Relaxed structures from a DFT study of interstitial H in amorphous InGaZnO4

They can include metastable forms and reference structures, such as a clean host or a free molecule. Learned potentials proposed many of the starting structures, and made any amorphous part.

A periodic cell (Ga24HIn24O96Zn24, charge +1), relaxed in HSE06:
169
Lattice="12.9342 0 0 0 12.9342 0 0 0 12.9342" pbc="T T T"
O 1.045 1.399 0.059
O 0.467 11.274 0.122
O 2.064 4.422 0.259
O 11.585 8.613 0.284
In 7.73 8.685 0.299
In 10.184 11.788 0.282
O 5.349 11.31 0.448
O 12.213 3.447 0.496
In 10.2 4.112 0.609
O 8.909 2.499 0.94
Zn 3.882 3.761 0.882
O 10.898 6.08 0.939
O 1.057 6.97 0.907
O 8.312 5.148 0.984
Zn 7.148 3.609 1.135
O 2.719 9.566 1.124
Zn 7.118 11.419 1.279
O 10.98 0.303 1.471
Zn 2.169 1.301 1.63
Zn 12.144 1.842 1.589
O 4.653 7.484 1.582
Ga 1.576 10.96 1.58
In 4.655 9.868 1.78
O 2.742 12.385 1.835
Zn 12.46 6.534 1.938
O 9.042 8.085 1.895
Ga 10.723 8.899 1.878
In 2.578 7.638 2.015
O 6.686 9.528 1.985
H 12.762 4.249 2.185
O 7.898 12.812 2.189
Ga 8.811 6.285 2.272
O 10.393 10.65 2.276
O 5.629 3.952 2.355
O 3.07 2.795 2.556
In 9.391 1.308 2.698
O 0.454 0.958 2.815
O 10.768 2.953 2.77
Zn 11.961 12.226 2.917
O 0.026 4.802 2.974
In 5.272 5.917 2.978
O 0.413 10.838 2.993
O 5.216 0.526 3.119
O 11.783 7.978 3.118
O 3.094 5.914 3.243
Zn 4.935 2.438 3.337
O 7.216 6.577 3.324
Ga 3.705 12.457 3.388
Zn 7.39 8.619 3.547
In 2.003 4.162 3.662
O 4.166 10.693 3.694
Ga 6.899 -0.001 3.801
O 9.698 5.768 3.807
O 2.306 8.676 3.763
O 10.42 12.879 4.149
O 7.811 1.553 4.21
In 11.205 4.171 4.336
In 0.345 9.198 4.311
In 9.639 10.903 4.396
Ga 0.954 1.105 4.541
O 7.474 11.256 4.459
O 2.752 0.451 4.711
O 9.015 8.837 4.708
In 10.65 7.481 4.893
O 0.946 2.898 4.967
Zn 7.894 5.58 4.983
Zn 2.402 6.762 5.058
Ga 3.304 9.644 5.096
O 5.411 5.955 5.195
O 6.203 8.848 5.165
O 11.501 9.739 5.214
O 5.082 2.777 5.318
O 0.549 7.251 5.257
O 12.83 0.153 5.684
O 2.773 4.757 5.686
O 11.218 5.62 5.84
Ga 6.216 10.842 5.805
O 5.936 12.863 5.768
O 10.968 2.775 5.898
O 8.024 3.952 6.022
Ga 4.594 4.481 5.952
O 3.514 7.998 5.998
O 1.64 10.099 6.02
In 7.11 2.023 6.097
In 10.776 0.622 6.171
Ga 5.256 7.61 6.16
In 4.152 0.924 6.255
Zn 7.921 8.562 6.334
O 4.429 10.558 6.326
O 10.009 11.476 6.491
O 8.032 6.66 6.624
Zn 1 11.907 6.611
In 1.467 3.422 6.911
Ga 9.582 3.465 6.902
In 12.702 6.503 6.995
Ga 11.14 9.917 7.042
O 8.947 1.665 7.148
O 10.856 7.96 7.076
O 7.262 10.144 7.266
O 2.752 12.554 7.432
O 3.282 2.441 7.553
O 5.305 4.615 7.653
Zn 9.689 6.539 7.844
Ga 1.264 9.398 7.762
O 5.848 1.652 7.901
O 12.753 10.677 7.879
Zn 8.694 11.28 7.919
O 0.667 1.851 8.037
O 0.615 4.91 7.968
O 5.693 7.706 7.976
Ga 3.72 11.07 7.957
O 9.843 4.619 8.329
In 6.869 5.989 8.345
O 0.67 7.809 8.291
O 11.008 0.475 8.521
Ga 4.807 3.064 8.483
Zn 2.207 0.988 8.732
O 2.681 9.838 8.823
O 10.257 10.211 8.761
O 5.228 11.365 8.88
Zn 6.111 0.118 9.032
Zn 9.172 1.189 9.05
In 6.121 9.428 9.115
O 8.008 12.587 9.133
O 8.465 7.213 9.238
Ga 12.322 1.587 9.297
In 11.635 11.602 9.573
Zn 0.431 4.442 9.811
O 11.814 3.188 10
Ga 10.116 3.972 10.073
Zn 0.146 7.551 10.121
In 9.569 8.754 10.134
O 4.538 3.195 10.241
O 6.956 5.095 10.165
O 7.793 9.875 10.216
O 0.053 0.085 10.253
O 9.004 2.563 10.32
O 2.936 0.71 10.429
O 11.231 7.565 10.537
O 1.52 3.134 10.812
O 4.904 9.553 10.884
O 0.608 5.918 11.035
O 0.78 9.165 11.021
In 2.829 9.226 10.995
Ga 3.165 2.38 11.127
In 7.892 11.727 11.078
O 5.943 12.69 11.15
Zn 7.932 6.368 11.174
Zn 5.903 4.084 11.359
O 10.042 5.071 11.54
O 11.118 10.799 11.47
O 2.949 11.229 11.645
Ga 4.769 11.284 11.618
In 1.49 12.702 11.736
O 9.238 0.102 11.833
O 3.195 7.267 11.94
O 9.099 7.739 11.983
Zn 8.52 1.876 12.065
Ga 10.738 6.85 12.179
O 6.48 7.445 12.193
Ga 12.534 9.829 12.238
Zn 5.468 1.173 12.387
O 6.69 2.609 12.414
Ga 1.786 6.072 12.39
Ga 0.821 3.195 12.516
Ga 4.865 6.839 12.684
O 3.821 2.02 12.822
O 4.934 5.032 12.78
O 8.375 10.656 12.891

A periodic cell (Ga24HIn24O96Zn24, charge +1), relaxed in r2SCAN:
169
Lattice="12.9342 0 0 0 12.9342 0 0 0 12.9342" pbc="T T T"
O 1.085 1.377 0.057
O 0.436 11.279 0.111
O 12.059 3.253 0.215
O 2.001 4.391 0.235
O 11.559 8.588 0.211
In 7.703 8.787 0.258
In 10.21 11.829 0.299
O 5.33 11.286 0.386
In 10.195 4.08 0.597
O 8.222 5.247 0.801
Zn 3.83 3.766 0.894
O 0.968 6.966 0.865
O 8.8 2.543 0.961
O 10.843 6.074 0.972
Zn 7.092 3.627 1.114
O 2.654 9.554 1.109
Zn 7.049 11.484 1.271
O 10.979 0.354 1.507
Zn 2.169 1.314 1.646
Zn 12.155 1.915 1.605
O 4.595 7.515 1.584
Ga 1.55 10.973 1.574
In 4.617 9.844 1.738
Ga 10.747 8.899 1.835
O 2.739 12.389 1.815
O 9.033 8.162 1.861
Zn 12.475 6.359 1.994
In 2.501 7.608 1.996
O 6.663 9.569 1.985
Ga 8.836 6.345 2.143
O 7.877 12.802 2.238
O 10.445 10.661 2.254
O 5.634 3.948 2.36
O 3.066 2.801 2.572
In 9.355 1.316 2.697
O 10.716 2.994 2.682
O 0.451 1.021 2.835
Zn 11.957 12.265 2.938
In 5.243 5.93 2.956
O 0.423 10.902 3.021
O 5.205 0.516 3.145
O 11.809 7.989 3.066
O 0.056 4.956 3.212
O 3.07 5.897 3.235
O 7.231 6.58 3.23
Zn 4.934 2.433 3.336
Ga 3.694 12.428 3.381
Zn 7.37 8.637 3.527
In 1.898 4.151 3.644
O 9.761 5.88 3.697
O 4.123 10.651 3.685
O 2.24 8.618 3.769
Ga 6.874 12.9 3.873
In 11.235 4.33 4.114
O 10.409 12.884 4.161
O 7.829 1.501 4.268
In 0.307 9.213 4.288
In 9.61 10.89 4.357
O 7.46 11.19 4.444
Ga 0.973 1.075 4.569
O 2.759 0.425 4.718
O 8.975 8.821 4.716
In 10.65 7.519 4.839
Zn 7.835 5.656 4.908
Zn 2.282 6.736 5.023
O 0.952 2.849 5.086
Ga 3.281 9.589 5.087
O 5.469 5.935 5.162
O 6.182 8.807 5.161
O 11.459 9.756 5.187
O 5.172 2.768 5.321
O 0.398 7.222 5.277
O 12.827 0.098 5.686
O 8.31 3.997 5.741
O 2.828 4.745 5.711
O 11.209 2.705 5.775
Ga 6.193 10.769 5.798
O 5.925 12.742 5.762
H 12.174 2.813 5.891
Ga 4.655 4.474 5.94
O 11.007 5.351 5.973
O 3.471 7.917 5.954
O 1.617 10.057 6.002
In 7.269 2.195 6.113
In 10.76 0.522 6.21
In 4.215 0.888 6.231
Ga 5.228 7.572 6.165
O 4.41 10.46 6.346
Zn 7.907 8.522 6.369
O 9.959 11.442 6.488
O 7.96 6.616 6.6
Zn 1.029 11.876 6.611
Ga 9.845 3.795 6.768
In 1.641 3.442 6.98
In 12.583 6.423 7.009
O 10.857 7.913 6.994
Ga 11.122 9.903 7.028
O 9.173 1.9 7.1
O 7.242 10.111 7.282
O 2.774 12.508 7.429
O 3.392 2.375 7.582
O 5.45 4.571 7.63
Ga 1.242 9.34 7.738
O 6.017 1.662 7.877
Zn 9.599 6.66 7.855
O 12.743 10.646 7.855
Zn 8.676 11.232 7.946
O 0.713 1.839 8.009
O 0.559 4.853 7.954
O 5.576 7.665 7.996
Ga 3.734 11.013 7.971
O 0.629 7.752 8.267
O 9.803 4.759 8.368
O 11.027 0.449 8.49
Ga 4.925 3.028 8.477
In 6.869 6.058 8.472
Zn 2.226 0.928 8.73
O 10.251 10.172 8.748
O 2.656 9.787 8.809
O 5.23 11.334 8.925
Zn 6.149 0.069 8.957
Zn 9.199 1.279 8.97
O 8.311 7.57 9.004
In 6.19 9.35 9.134
O 8.068 12.639 9.086
Ga 12.35 1.574 9.267
In 11.643 11.577 9.559
Zn 0.366 4.438 9.811
O 11.758 3.186 9.886
Ga 10.074 4.001 10.063
Zn 0.095 7.548 10.094
O 0.085 0.073 10.223
O 4.536 3.248 10.209
In 9.512 8.771 10.196
O 8.944 2.599 10.288
O 7.037 5.182 10.307
O 7.774 9.958 10.312
O 2.986 0.712 10.422
O 11.172 7.523 10.483
O 1.49 3.109 10.754
O 4.908 9.49 10.876
O 0.531 5.911 11.026
O 0.743 9.171 10.968
In 2.813 9.193 10.965
Ga 3.161 2.405 11.092
In 7.934 11.838 11.082
O 5.95 12.717 11.11
Zn 5.864 4.123 11.356
O 11.082 10.791 11.456
Ga 4.793 11.264 11.53
O 10.008 5.08 11.553
O 2.961 11.204 11.594
In 1.523 12.693 11.728
O 9.303 0.193 11.843
Zn 7.946 6.069 11.758
O 3.146 7.242 11.928
Zn 8.494 1.927 12.047
O 9.07 7.708 12.009
Ga 10.759 6.885 12.19
Ga 12.523 9.835 12.208
Zn 5.438 1.191 12.318
O 6.465 7.424 12.284
O 6.66 2.636 12.37
Ga 1.724 6.051 12.378
Ga 0.783 3.148 12.47
Ga 4.817 6.857 12.696
O 3.819 2.056 12.795
O 4.888 5.04 12.803
O 8.376 10.753 12.917

A periodic cell (Ga24HIn24O96Zn24, charge +1), relaxed in HSE06:
169
Lattice="12.9342 0 0 0 12.9342 0 0 0 12.9342" pbc="T T T"
O 1.103 1.38 0.046
O 0.462 11.272 0.114
O 12.057 3.245 0.226
O 1.986 4.403 0.228
O 11.557 8.609 0.221
In 7.713 8.77 0.283
In 10.19 11.825 0.291
O 5.327 11.268 0.421
In 10.201 4.091 0.578
O 8.239 5.255 0.81
Zn 3.807 3.767 0.877
O 0.993 6.962 0.878
O 8.818 2.56 0.956
O 10.863 6.068 0.958
Zn 7.099 3.64 1.105
O 2.675 9.553 1.146
Zn 7.067 11.462 1.285
O 10.952 0.341 1.508
Zn 12.118 1.914 1.623
O 4.594 7.502 1.603
Ga 1.558 10.967 1.581
Zn 2.139 1.308 1.663
Ga 10.749 8.905 1.843
In 4.628 9.834 1.764
O 2.727 12.391 1.838
O 9.044 8.145 1.86
Zn 12.485 6.357 1.992
In 2.509 7.61 2.01
O 6.667 9.552 1.996
Ga 8.83 6.339 2.163
O 7.85 12.822 2.239
O 10.417 10.658 2.257
O 5.634 3.958 2.358
O 3.047 2.811 2.572
In 9.342 1.314 2.695
O 10.698 2.985 2.708
O 0.431 1.02 2.841
Zn 11.939 12.251 2.931
In 5.237 5.921 2.966
O 0.409 10.881 3.009
O 11.806 7.992 3.071
O 5.195 0.523 3.171
O 0.05 4.945 3.217
O 3.067 5.895 3.241
O 7.227 6.564 3.24
Zn 4.919 2.446 3.333
Ga 3.695 12.425 3.386
Zn 7.367 8.62 3.541
In 1.892 4.156 3.648
O 9.769 5.891 3.709
O 4.115 10.649 3.687
O 2.234 8.614 3.776
Ga 6.868 12.911 3.881
In 11.231 4.333 4.112
O 10.394 12.87 4.169
O 7.827 1.5 4.277
In 0.306 9.208 4.288
In 9.601 10.892 4.374
O 7.458 11.209 4.457
Ga 0.966 1.078 4.568
O 2.753 0.431 4.711
O 8.979 8.829 4.716
In 10.652 7.537 4.832
Zn 7.84 5.646 4.922
Zn 2.289 6.736 5.027
O 0.961 2.846 5.087
Ga 3.275 9.584 5.089
O 5.451 5.94 5.161
O 6.185 8.808 5.168
O 11.466 9.751 5.191
O 5.174 2.78 5.322
O 0.402 7.22 5.273
O 12.824 0.108 5.689
O 2.825 4.734 5.705
O 11.216 2.693 5.769
O 8.321 3.988 5.756
Ga 6.191 10.776 5.804
O 5.903 12.743 5.773
H 12.177 2.801 5.879
Ga 4.649 4.479 5.943
O 11.02 5.332 5.973
O 3.478 7.917 5.954
O 1.614 10.05 6.004
In 7.28 2.201 6.113
In 10.76 0.51 6.206
In 4.207 0.901 6.203
Ga 5.23 7.577 6.168
O 4.409 10.449 6.338
Zn 7.903 8.522 6.367
O 9.969 11.43 6.499
O 7.93 6.613 6.606
Zn 1.016 11.867 6.605
Ga 9.865 3.769 6.763
In 1.645 3.436 6.972
In 12.591 6.417 6.99
O 10.85 7.898 6.97
Ga 11.129 9.894 7.03
O 9.186 1.877 7.083
O 7.244 10.116 7.276
O 2.767 12.511 7.406
O 3.404 2.371 7.559
O 5.427 4.593 7.635
Ga 1.238 9.339 7.74
Zn 9.598 6.61 7.815
O 6.05 1.691 7.872
O 0.589 4.865 7.933
O 12.744 10.645 7.856
Ga 3.721 11.021 7.948
O 0.725 1.856 8.021
O 5.588 7.696 7.998
Zn 8.688 11.209 7.969
O 0.594 7.764 8.254
O 9.84 4.725 8.359
O 11.042 0.446 8.493
Ga 4.93 3.033 8.459
In 6.848 6.083 8.486
Zn 2.236 0.923 8.714
O 2.655 9.795 8.8
O 10.275 10.156 8.759
Zn 6.167 0.072 8.925
O 5.227 11.355 8.87
Zn 9.205 1.273 8.96
O 8.352 7.51 9
In 6.158 9.401 9.118
O 8.074 12.634 9.093
Ga 12.36 1.572 9.269
In 11.646 11.578 9.557
Zn 0.401 4.439 9.793
O 11.785 3.185 9.891
Ga 10.103 3.994 10.063
Zn 0.096 7.558 10.095
O 0.086 0.065 10.219
O 4.533 3.218 10.19
In 9.5 8.739 10.17
O 7.79 9.964 10.24
O 8.985 2.588 10.289
O 6.999 5.207 10.308
O 2.962 0.707 10.419
O 11.18 7.553 10.516
O 1.495 3.115 10.766
O 4.902 9.527 10.857
O 0.576 5.923 10.999
O 0.754 9.174 10.98
In 2.815 9.21 10.958
Ga 3.154 2.395 11.084
In 7.913 11.816 11.076
O 5.943 12.693 11.124
Zn 5.831 4.127 11.345
O 10.008 5.081 11.545
O 11.111 10.837 11.471
O 2.954 11.208 11.611
Ga 4.78 11.267 11.581
Zn 7.94 6.08 11.747
In 1.513 12.693 11.726
O 9.246 0.169 11.869
O 3.155 7.267 11.933
Zn 8.5 1.932 12.045
O 9.062 7.718 12.001
Ga 10.748 6.903 12.202
Ga 12.527 9.845 12.21
Zn 5.458 1.211 12.298
O 6.46 7.44 12.31
O 6.671 2.656 12.36
Ga 1.734 6.066 12.373
Ga 0.78 3.148 12.475
Ga 4.815 6.863 12.707
O 3.834 2.068 12.772
O 4.871 5.051 12.796
O 8.363 10.728 12.902

A periodic cell (Ga24HIn24O96Zn24, charge -1), relaxed in r2SCAN:
169
Lattice="12.9342 0 0 0 12.9342 0 0 0 12.9342" pbc="T T T"
O 3.777 1.989 0.019
O 5.257 5.096 0.046
O 0.962 1.431 0.107
O 0.474 11.319 0.091
O 11.681 8.559 0.239
In 7.79 8.744 0.285
In 10.186 11.787 0.296
O 5.326 11.249 0.415
In 10.169 4.009 0.596
H 0.406 4.214 0.567
O 8.268 5.237 0.784
Zn 4.02 3.779 0.913
O 10.982 5.962 0.857
O 1.165 6.631 0.857
O 8.682 2.533 1.028
Zn 7.027 3.67 1.056
O 2.666 9.565 1.059
Zn 7.053 11.455 1.264
O 10.924 0.254 1.546
Zn 2.269 1.402 1.524
Zn 12.124 1.763 1.464
O 4.622 7.54 1.58
Ga 1.577 11.002 1.552
Ga 10.815 8.841 1.84
In 4.646 9.8 1.757
O 2.744 12.43 1.801
O 9.111 8.062 1.854
Zn 12.538 6.24 1.952
In 2.51 7.62 1.963
O 6.713 9.539 1.999
Ga 8.801 6.273 2.188
O 7.923 12.749 2.222
O 10.431 10.586 2.251
O 5.658 3.934 2.434
O 3.074 2.878 2.56
O 10.819 2.992 2.61
In 9.369 1.341 2.699
O 0.435 0.967 2.788
In 5.236 5.925 2.966
O 0.43 10.873 2.977
Zn 11.98 12.26 2.967
O 11.864 7.912 3.066
O 5.212 0.523 3.153
O 3.095 5.933 3.239
O 7.211 6.573 3.241
O 0.052 4.998 3.345
Zn 4.905 2.433 3.375
Ga 3.692 12.448 3.366
Zn 7.381 8.619 3.561
In 1.913 4.191 3.669
O 9.709 5.731 3.703
O 2.308 8.677 3.723
O 4.166 10.679 3.657
Ga 6.903 12.916 3.809
O 7.812 1.529 4.224
O 10.41 12.904 4.16
In 11.292 4.192 4.262
In 0.35 9.222 4.286
In 9.646 10.901 4.353
Ga 0.958 1.07 4.51
O 7.467 11.246 4.484
O 2.749 0.388 4.732
O 9.006 8.824 4.7
In 10.656 7.473 4.806
Zn 7.846 5.539 4.885
O 0.999 2.827 5.004
Zn 2.382 6.755 5.05
Ga 3.32 9.641 5.071
O 11.498 9.814 5.144
O 5.426 5.926 5.181
O 6.204 8.843 5.175
O 0.562 7.345 5.324
O 5.06 2.756 5.351
O 12.823 0.107 5.655
O 2.782 4.781 5.725
O 10.963 2.811 5.831
Ga 6.23 10.823 5.832
O 5.959 12.883 5.839
O 8.006 3.912 5.887
O 11.056 5.642 5.916
Ga 4.603 4.475 5.995
O 3.537 7.995 5.962
O 1.668 10.146 5.99
In 7.09 2 6.122
In 10.782 0.638 6.184
Ga 5.283 7.572 6.165
In 4.134 0.923 6.294
O 4.425 10.598 6.305
Zn 7.959 8.531 6.388
O 7.97 6.616 6.492
O 9.996 11.482 6.481
Zn 1.041 11.973 6.666
Ga 9.56 3.513 6.816
In 1.469 3.416 6.927
In 12.652 6.525 6.987
O 10.894 8.031 6.998
Ga 11.153 9.957 7
O 8.964 1.697 7.144
O 7.278 10.127 7.281
O 2.772 12.584 7.537
O 3.292 2.467 7.597
Zn 9.694 6.558 7.628
O 5.373 4.599 7.686
Ga 1.278 9.399 7.704
O 0.579 4.925 7.938
O 12.776 10.697 7.851
Zn 8.715 11.267 7.927
O 5.842 1.684 7.989
O 0.698 1.788 8.014
O 5.669 7.652 7.989
Ga 3.748 11.061 7.969
O 9.527 4.676 8.281
O 0.694 7.817 8.271
In 6.983 5.993 8.397
O 11.02 0.491 8.515
Ga 4.783 3.093 8.575
O 2.698 9.809 8.79
O 10.279 10.218 8.76
Zn 2.267 1.073 8.855
O 8.458 7.49 8.869
O 5.266 11.331 8.89
Zn 6.123 0.102 9.013
Zn 9.197 1.214 9.048
In 6.185 9.356 9.127
O 8.03 12.596 9.109
Ga 12.351 1.637 9.307
O 11.613 3.278 9.644
In 11.647 11.617 9.569
Zn 0.261 4.479 9.772
Ga 9.933 3.997 10.007
Zn 0.163 7.587 10.089
In 9.556 8.706 10.105
O 0.062 0.107 10.254
O 8.859 2.565 10.309
O 4.374 3.389 10.297
O 7.031 5.216 10.287
O 7.803 9.885 10.281
O 11.244 7.515 10.467
O 2.949 0.994 10.588
O 1.101 2.985 10.744
O 4.923 9.529 10.882
O 0.613 5.94 10.96
O 0.786 9.199 10.986
In 2.842 9.229 10.97
In 7.916 11.768 11.071
O 5.942 12.704 11.117
Zn 5.859 4.146 11.32
Ga 2.929 2.754 11.351
O 9.941 5.098 11.48
O 11.106 10.795 11.476
O 2.963 11.288 11.516
Ga 4.789 11.279 11.571
Zn 7.987 6.074 11.731
In 1.528 12.798 11.741
O 9.252 0.148 11.847
O 3.261 7.261 11.892
O 9.147 7.719 11.98
Zn 8.476 1.892 12.099
Ga 10.804 6.827 12.138
Zn 5.315 1.233 12.204
Ga 1.905 5.94 12.226
O 6.528 7.488 12.228
Ga 12.553 9.862 12.219
O 6.612 2.621 12.314
Ga 0.279 3.098 12.41
O 2.686 4.318 12.472
O 11.453 2.624 12.694
Ga 4.912 6.871 12.699
O 8.366 10.715 12.906

A periodic cell (Ga24HIn24O96Zn24, charge -1), relaxed in HSE06:
169
Lattice="12.9342 0 0 0 12.9342 0 0 0 12.9342" pbc="T T T"
O 3.782 1.995 0.012
O 5.27 5.107 0.041
O 0.963 1.41 0.101
O 0.503 11.31 0.089
O 11.677 8.583 0.248
In 7.804 8.734 0.301
In 10.176 11.786 0.287
O 5.326 11.232 0.429
In 10.165 4.017 0.606
H 0.475 4.184 0.594
O 8.281 5.243 0.798
O 11.012 5.947 0.829
Zn 4.019 3.786 0.906
O 1.193 6.628 0.864
O 8.685 2.543 1.021
Zn 7.024 3.683 1.043
O 2.682 9.565 1.093
Zn 7.069 11.433 1.268
O 10.899 0.247 1.542
Zn 2.275 1.402 1.511
Zn 12.102 1.765 1.483
O 4.619 7.532 1.596
Ga 1.583 11 1.56
O 9.117 8.046 1.848
Ga 10.814 8.844 1.846
In 4.654 9.794 1.768
O 2.734 12.433 1.823
Zn 12.551 6.231 1.942
In 2.518 7.622 1.973
O 6.714 9.528 2.002
Ga 8.775 6.273 2.211
O 7.89 12.772 2.212
O 10.406 10.58 2.257
O 5.643 3.943 2.426
O 3.058 2.885 2.561
O 10.786 2.992 2.625
In 9.352 1.338 2.689
O 0.409 0.962 2.803
In 5.224 5.92 2.979
O 0.416 10.854 2.965
Zn 11.971 12.257 2.959
O 11.853 7.907 3.072
O 5.201 0.526 3.183
O 3.091 5.928 3.243
O 0.041 4.976 3.342
O 7.193 6.568 3.252
Zn 4.887 2.443 3.378
Ga 3.69 12.444 3.377
Zn 7.374 8.612 3.57
In 1.905 4.193 3.669
O 9.691 5.734 3.716
O 2.295 8.67 3.728
O 4.152 10.672 3.651
Ga 6.9 12.924 3.808
O 7.813 1.526 4.23
O 10.394 12.89 4.161
In 11.274 4.197 4.257
In 0.344 9.215 4.282
In 9.646 10.896 4.365
Ga 0.954 1.075 4.513
O 7.463 11.263 4.493
O 2.744 0.387 4.734
O 9.01 8.824 4.697
In 10.657 7.48 4.806
Zn 7.85 5.531 4.905
O 1.032 2.824 5.011
Zn 2.387 6.759 5.053
Ga 3.311 9.64 5.067
O 11.502 9.808 5.146
O 5.408 5.934 5.184
O 6.21 8.845 5.185
O 0.566 7.351 5.327
O 5.059 2.766 5.355
O 12.82 0.127 5.667
O 2.781 4.781 5.724
O 10.952 2.806 5.81
Ga 6.231 10.832 5.838
O 8.004 3.896 5.901
O 11.071 5.658 5.894
O 5.946 12.895 5.859
Ga 4.597 4.48 5.999
O 3.543 8.002 5.957
O 1.666 10.143 5.991
In 7.089 1.992 6.12
In 10.776 0.631 6.167
Ga 5.282 7.58 6.165
In 4.126 0.932 6.277
O 4.424 10.599 6.289
Zn 7.958 8.531 6.381
O 7.94 6.611 6.51
O 10.004 11.469 6.487
Zn 1.031 11.966 6.658
Ga 9.559 3.486 6.815
In 1.482 3.419 6.926
In 12.656 6.524 6.974
O 10.877 8.026 6.988
Ga 11.154 9.947 7.002
O 8.971 1.673 7.127
O 7.281 10.132 7.276
O 2.771 12.589 7.522
O 3.306 2.463 7.584
Zn 9.684 6.525 7.614
O 5.354 4.62 7.691
Ga 1.272 9.398 7.702
O 12.773 10.693 7.849
O 0.578 4.924 7.916
Ga 3.738 11.066 7.945
Zn 8.725 11.251 7.942
O 5.871 1.705 7.993
O 0.713 1.816 8.028
O 5.669 7.687 7.99
O 9.587 4.643 8.27
O 0.662 7.827 8.262
In 6.948 6.029 8.412
O 11.028 0.486 8.516
Ga 4.792 3.096 8.562
O 2.695 9.815 8.777
O 10.295 10.21 8.773
O 5.26 11.342 8.849
Zn 2.277 1.071 8.851
O 8.478 7.451 8.876
Zn 6.131 0.102 8.998
Zn 9.197 1.205 9.038
In 6.169 9.396 9.116
O 8.033 12.589 9.117
Ga 12.355 1.63 9.298
In 11.652 11.618 9.565
O 11.64 3.266 9.68
Zn 0.296 4.471 9.761
Ga 9.96 3.987 10.007
Zn 0.161 7.591 10.094
In 9.548 8.687 10.089
O 0.074 0.098 10.234
O 7.813 9.891 10.239
O 8.887 2.558 10.304
O 4.378 3.366 10.284
O 7.003 5.24 10.28
O 11.244 7.531 10.486
O 2.94 0.989 10.594
O 1.12 2.991 10.763
O 0.653 5.945 10.937
O 4.917 9.552 10.858
O 0.8 9.191 11.001
In 2.846 9.238 10.953
In 7.902 11.754 11.067
O 5.935 12.684 11.123
Zn 5.84 4.154 11.31
Ga 2.935 2.754 11.35
O 9.927 5.097 11.472
O 11.139 10.836 11.487
O 2.959 11.284 11.521
Ga 4.779 11.277 11.598
Zn 7.979 6.085 11.719
In 1.523 12.793 11.731
O 9.21 0.13 11.866
O 3.276 7.281 11.893
O 9.141 7.725 11.971
Zn 8.475 1.896 12.092
Ga 10.786 6.82 12.133
Zn 5.324 1.244 12.189
Ga 1.922 5.952 12.22
Ga 12.563 9.867 12.223
O 6.613 2.631 12.303
O 6.527 7.508 12.252
Ga 0.294 3.084 12.421
O 2.716 4.338 12.451
O 11.467 2.652 12.725
Ga 4.916 6.877 12.709
O 8.366 10.697 12.894
